Relaxed structures: YFe4Ge2

Films of YFe4Ge2 with (100) faces were cut to different thicknesses. Each has the bulk's composition, and bare surfaces. The in-plane lattice was held at the bulk's, and all atoms relaxed.

YFe4Ge2 (P42/mnm), spin-polarized, relaxed in PBEsol:
{"group": "P4_2/mnm", "cell": {"a": 7.13, "c": 3.741}, "sites": [["Fe", "8i", 0.0836, 0.3602, 0.5], ["Ge", "4f", 0.2187, 0.7813, 0.5], ["Y", "2a", 0, 0, 0]]}

The (100) surface of YFe4Ge2 (P42/mnm), 3.6 Å film, spin-polarized, relaxed in PBEsol:
7
Lattice="7.1304 0 0 0 3.7408 0 0 0 16.12" pbc="T T F"
Ge 5.432 1.87 6.567
Fe 2.84 1.87 7.231
Fe 4.374 0 7.359
Y 0 0 8.06
Fe 2.756 0 8.761
Fe 4.29 1.87 8.889
Ge 1.698 1.87 9.553

The (100) surface of YFe4Ge2 (P42/mnm), 7.1 Å film, spin-polarized, relaxed in PBEsol:
14
Lattice="7.1304 0 0 0 3.7408 0 0 0 19.6856" pbc="T T F"
Ge 5.232 1.87 6.406
Fe 4.221 0 7.341
Fe 2.825 1.87 7.501
Y 7.082 0 7.919
Fe 4.665 1.87 8.781
Fe 2.957 0 9.182
Ge 1.54 1.87 9.507
Ge 5.105 0 10.178
Fe 6.522 1.87 10.503
Fe 1.1 0 10.905
Y 3.517 1.87 11.767
Fe 6.39 0 12.184
Fe 0.656 1.87 12.345
Ge 1.667 0 13.28

The (100) surface of YFe4Ge2 (P42/mnm), 10.7 Å film, spin-polarized, relaxed in PBEsol:
21
Lattice="7.1304 0 0 0 3.7408 0 0 0 23.2512" pbc="T T F"
Ge 5.281 1.87 6.426
Fe 4.277 0 7.388
Fe 2.827 1.87 7.539
Y 0.043 0 7.871
Fe 4.686 1.87 8.784
Fe 2.954 0 9.186
Ge 1.508 1.87 9.541
Ge 5.223 0 10.108
Fe 6.566 1.87 10.606
Fe 0.965 0 10.964
Y 3.565 1.87 11.626
Fe 6.165 0 12.287
Fe 0.564 1.87 12.645
Ge 1.907 0 13.143
Ge 5.622 1.87 13.71
Fe 4.176 0 14.065
Fe 2.444 1.87 14.468
Y 7.088 0 15.38
Fe 4.303 1.87 15.712
Fe 2.853 0 15.863
Ge 1.85 1.87 16.826
